Relaxed structures: P63/mmc BN(0001) on P42/ncm AuI(001)

10 cells of BN(0001) on 3 of AuI(001), with [1-100] along [100]; the film is strained by +2.6% and −1.3% in the plane and +0.7% along its normal. The learned potential PET-MAD placed the film on the substrate, for up to three pairs of terminations. DFT then relaxed up to 6 Å on each side of the interface, with the rest of the substrate held and the rest of the film rigid, and the same atoms of each slab alone.

The interface (18 Au, 60 B, 18 I and 60 N atoms), relaxed in r2SCAN+rVV10:
156
Lattice="4.2777 0 0 0 12.8331 0 0 0 51.84" pbc="T T F"
I 0 2.143 6.684
I 0 6.42 6.684
I 0 10.698 6.684
Au 1.066 1.072 8.848
Au 3.212 3.21 8.849
Au 1.066 5.349 8.848
Au 3.212 7.488 8.849
Au 1.066 9.627 8.848
Au 3.212 11.765 8.849
I 2.139 0 11.009
I 2.139 4.278 11.009
I 2.139 8.555 11.009
I 0 2.139 13.716
I 0 6.417 13.716
I 0 10.694 13.716
Au 3.208 1.069 15.862
Au 1.069 3.208 15.862
Au 3.208 5.347 15.862
Au 1.069 7.486 15.862
Au 3.208 9.625 15.862
Au 1.069 11.764 15.862
I 2.139 0 18.009
I 2.139 4.278 18.009
I 2.139 8.555 18.009
I 0.008 2.149 20.733
I 0.011 6.419 20.745
I 4.269 10.714 20.737
Au 1.075 1.074 22.878
Au 3.217 3.213 22.883
Au 1.088 5.343 22.884
Au 3.207 7.501 22.879
Au 1.068 9.636 22.874
Au 3.192 11.788 22.877
I 2.158 4.28 25.036
I 2.122 8.561 25.027
I 2.115 12.829 25.039
N 1.561 0.039 28.499
B 2.999 0.039 28.492
B 0.859 1.323 28.491
N 3.7 1.323 28.49
N 1.561 2.606 28.487
B 2.998 2.606 28.486
B 0.859 3.889 28.488
N 3.701 3.889 28.485
N 1.562 5.173 28.489
B 2.999 5.172 28.486
B 0.859 6.456 28.488
N 3.7 6.455 28.483
N 1.561 7.739 28.496
B 2.999 7.739 28.491
B 0.858 9.023 28.49
N 3.699 9.023 28.487
N 1.561 10.306 28.481
B 2.998 10.306 28.481
B 0.858 11.588 28.485
N 3.7 11.589 28.481
B 1.589 0.06 31.765
N 3.025 0.06 31.766
N 0.887 1.343 31.766
B 3.728 1.343 31.765
B 1.589 2.627 31.766
N 3.026 2.627 31.766
N 0.887 3.91 31.766
B 3.728 3.911 31.766
B 1.589 5.193 31.766
N 3.026 5.194 31.766
N 0.888 6.476 31.766
B 3.729 6.476 31.765
B 1.589 7.76 31.767
N 3.026 7.76 31.766
N 0.887 9.044 31.766
B 3.728 9.044 31.767
B 1.589 10.327 31.767
N 3.026 10.328 31.766
N 0.886 11.61 31.767
B 3.728 11.611 31.765
N 1.516 0.067 35.023
B 2.953 0.067 35.024
B 0.814 1.35 35.024
N 3.655 1.35 35.023
N 1.516 2.633 35.023
B 2.953 2.633 35.024
B 0.814 3.917 35.024
N 3.655 3.917 35.023
N 1.516 5.2 35.023
B 2.953 5.2 35.024
B 0.814 6.484 35.024
N 3.655 6.483 35.023
N 1.516 7.767 35.023
B 2.953 7.767 35.024
N 3.655 9.05 35.023
B 0.814 9.05 35.024
N 1.516 10.333 35.023
B 2.953 10.333 35.024
B 0.814 11.617 35.024
N 3.655 11.617 35.023
B 1.518 0.068 38.282
N 2.955 0.068 38.283
N 0.816 1.351 38.283
B 3.657 1.351 38.282
B 1.518 2.634 38.282
N 2.955 2.634 38.283
N 0.816 3.917 38.283
B 3.657 3.918 38.282
B 1.518 5.201 38.282
N 2.955 5.201 38.283
N 0.816 6.484 38.283
B 3.657 6.484 38.282
B 1.518 7.768 38.282
N 2.955 7.767 38.283
N 0.816 9.051 38.283
B 3.657 9.051 38.282
B 1.518 10.334 38.282
N 2.955 10.334 38.283
N 0.816 11.617 38.283
B 3.657 11.617 38.282
N 1.51 0.054 41.66
B 2.947 0.055 41.659
B 0.808 1.338 41.659
N 3.649 1.338 41.66
N 1.51 2.621 41.66
B 2.947 2.622 41.659
B 0.808 3.905 41.659
N 3.649 3.904 41.66
N 1.51 5.188 41.66
B 2.947 5.188 41.659
B 0.808 6.471 41.659
N 3.649 6.471 41.66
N 1.51 7.754 41.66
B 2.947 7.755 41.659
B 0.808 9.038 41.659
N 3.649 9.038 41.66
N 1.51 10.321 41.66
B 2.947 10.321 41.659
B 0.808 11.605 41.659
N 3.649 11.604 41.66
B 1.538 0.061 45.005
N 2.975 0.061 45.006
N 0.836 1.344 45.006
B 3.677 1.345 45.005
B 1.538 2.628 45.005
N 2.975 2.628 45.006
N 0.836 3.911 45.006
B 3.677 3.911 45.005
B 1.538 5.194 45.005
N 2.975 5.194 45.006
N 0.836 6.477 45.006
B 3.677 6.478 45.005
B 1.538 7.761 45.005
N 2.975 7.761 45.006
N 0.836 9.044 45.006
B 3.677 9.044 45.005
B 1.538 10.328 45.005
N 2.975 10.327 45.006
N 0.836 11.611 45.006
B 3.677 11.611 45.005

The strained slab of P63/mmc BN(0001) alone (60 B and 60 N atoms), relaxed in r2SCAN+rVV10:
120
Lattice="4.2777 0 0 0 12.8331 0 0 0 30.24" pbc="T T F"
N 1.564 0.074 6.766
B 3.001 0.074 6.766
B 0.862 1.357 6.766
N 3.703 1.357 6.766
N 1.564 2.641 6.766
B 3.001 2.64 6.766
B 0.862 3.924 6.766
N 3.703 3.924 6.766
N 1.564 5.207 6.766
B 3.001 5.207 6.766
B 0.862 6.49 6.766
N 3.703 6.49 6.766
N 1.564 7.774 6.766
B 3.001 7.774 6.766
B 0.862 9.057 6.766
N 3.703 9.057 6.766
N 1.564 10.341 6.766
B 3.001 10.34 6.766
B 0.862 11.624 6.766
N 3.703 11.624 6.766
B 1.581 0.083 10.109
N 3.018 0.083 10.109
N 0.879 1.366 10.109
B 3.72 1.366 10.109
B 1.581 2.65 10.109
N 3.018 2.649 10.109
N 0.879 3.933 10.109
B 3.72 3.933 10.109
B 1.581 5.216 10.109
N 3.018 5.216 10.109
N 0.879 6.499 10.109
B 3.72 6.5 10.109
B 1.581 7.783 10.109
N 3.018 7.783 10.109
N 0.879 9.066 10.109
B 3.72 9.066 10.109
B 1.581 10.35 10.109
N 3.018 10.349 10.109
N 0.879 11.633 10.109
B 3.72 11.633 10.109
N 1.568 0.085 13.491
B 3.004 0.085 13.491
B 0.865 1.368 13.491
N 3.706 1.368 13.491
N 1.568 2.651 13.491
B 3.004 2.651 13.491
B 0.865 3.935 13.491
N 3.706 3.935 13.491
N 1.568 5.218 13.491
B 3.004 5.218 13.491
B 0.865 6.501 13.491
N 3.706 6.501 13.491
N 1.568 7.785 13.491
B 3.004 7.785 13.491
B 0.865 9.068 13.491
N 3.706 9.068 13.491
N 1.568 10.351 13.491
B 3.004 10.351 13.491
B 0.865 11.635 13.491
N 3.706 11.634 13.491
B 1.57 0.086 16.75
B 3.709 1.369 16.75
B 1.57 2.652 16.75
B 3.709 3.936 16.75
B 1.57 5.219 16.75
B 3.709 6.502 16.75
B 1.57 7.785 16.75
B 3.709 9.069 16.75
B 1.57 10.352 16.75
B 3.709 11.635 16.75
N 3.006 0.086 16.75
N 0.868 1.369 16.75
N 3.006 2.652 16.75
N 0.868 3.935 16.75
N 3.006 5.219 16.75
N 0.868 6.502 16.75
N 3.006 7.785 16.75
N 0.868 9.069 16.75
N 3.006 10.352 16.75
N 0.868 11.635 16.75
N 1.561 0.072 20.127
B 2.998 0.073 20.126
B 0.859 1.356 20.126
N 3.7 1.356 20.127
N 1.561 2.639 20.127
B 2.998 2.639 20.126
B 0.859 3.923 20.126
N 3.7 3.922 20.127
N 1.561 5.206 20.127
B 2.998 5.206 20.126
B 0.859 6.489 20.126
N 3.7 6.489 20.127
N 1.561 7.772 20.127
B 2.998 7.773 20.126
B 0.859 9.056 20.126
N 3.7 9.056 20.127
N 1.561 10.339 20.127
B 2.998 10.339 20.126
B 0.859 11.623 20.126
N 3.7 11.622 20.127
B 1.59 0.079 23.473
N 3.026 0.079 23.474
N 0.887 1.362 23.474
B 3.728 1.362 23.473
B 1.59 2.646 23.473
N 3.026 2.646 23.474
N 0.887 3.929 23.474
B 3.728 3.929 23.473
B 1.59 5.212 23.473
N 3.026 5.212 23.474
N 0.887 6.495 23.474
B 3.728 6.496 23.473
B 1.59 7.779 23.473
N 3.026 7.779 23.474
N 0.887 9.062 23.474
B 3.728 9.062 23.473
B 1.59 10.345 23.473
N 3.026 10.345 23.474
N 0.887 11.629 23.474
B 3.728 11.629 23.473
